Relaxed structures: β-In0.5Ga1.5O3/β-In0.25Ga1.75O3 on β-Al0.25In0.25Ga1.5O3(001)

Each layer is strained to the substrate's lattice, and an alloy is one ordered cell. In a superlattice, the layers' middles were held while the interfaces relaxed.

A superlattice of the two layers (Ga32In8O60), relaxed in r2SCAN:
100
Lattice="12.38 0 0 0 3.07 0 5.7019 0 28.9708" pbc="T T T"
O 8.238 1.535 0.533
O 1.846 0 0.619
Ga 4.657 1.535 1.148
Ga 11.017 0 1.187
O 5.654 0 1.371
O 11.987 1.535 1.479
In 7.728 0 1.845
Ga 1.501 1.535 1.78
O 3.387 1.535 2.492
O 9.78 0 2.606
O 1.36 0 3.214
O 7.616 1.535 3.362
Ga 3.241 0 3.878
Ga 9.586 1.535 4.015
O 5.185 0 4.183
O 11.492 1.535 4.328
Ga 6.162 1.535 4.512
Ga 12.463 0 4.588
O 2.912 1.535 5.033
O 9.258 0 5.165
O 6.784 1.535 6.21
O 12.932 0 6.374
Ga 3.3 1.535 6.825
Ga 9.692 0 6.956
O 4.275 0 7.107
O 10.67 1.535 7.223
In 6.36 0 7.548
Ga 12.559 1.535 7.543
O 2.054 1.535 8.213
O 8.417 0 8.324
O 12.401 0 8.954
O 6.265 1.535 9.081
Ga 1.91 0 9.61
Ga 8.221 1.535 9.746
O 3.839 0 9.923
O 10.139 1.535 10.045
Ga 4.818 1.535 10.242
Ga 11.107 0 10.306
O 13.958 1.535 10.758
O 7.889 0 10.885
O 5.417 1.535 11.951
O 11.555 0 12.089
Ga 14.379 1.535 12.527
Ga 8.324 0 12.676
O 2.944 0 12.889
O 9.29 1.535 12.919
Ga 11.164 1.535 13.242
In 5.038 0 13.303
O 13.08 1.535 13.843
O 7.085 0 14.065
O 10.959 0 14.643
O 4.987 1.535 14.835
In 13.02 0 15.365
Ga 6.896 1.535 15.5
O 15.091 0 15.819
O 8.78 1.535 15.801
Ga 9.749 0 16.073
Ga 3.678 1.535 16.129
O 6.538 0 16.651
O 12.512 1.535 16.68
O 10.156 0 17.874
O 4.215 1.535 17.85
Ga 13.048 1.535 18.4
Ga 6.945 0 18.462
O 14.012 0 18.716
O 7.912 1.535 18.715
Ga 9.793 1.535 19.025
In 16.093 0 19.173
O 11.72 1.535 19.67
O 5.762 0 19.913
O 9.607 0 20.454
O 16.029 1.535 20.697
In 11.656 0 21.194
Ga 5.576 1.535 21.342
O 13.737 0 21.651
O 7.457 1.535 21.652
Ga 8.422 0 21.913
Ga 14.703 1.535 21.978
O 5.218 0 22.502
O 11.179 1.535 22.527
O 8.83 0 23.723
O 15.248 1.535 23.698
Ga 11.724 1.535 24.247
Ga 5.625 0 24.312
O 12.696 0 24.56
O 6.59 1.535 24.57
Ga 8.472 1.535 24.883
In 14.774 0 25.028
O 10.4 1.535 25.53
O 16.828 0 25.773
O 8.284 0 26.304
O 14.721 1.535 26.546
In 10.324 0 27.062
Ga 16.654 1.535 27.195
O 12.412 0 27.465
O 6.154 1.535 27.524
Ga 7.123 0 27.78
Ga 13.371 1.535 27.796
O 16.306 0 28.356
O 9.815 1.535 28.385
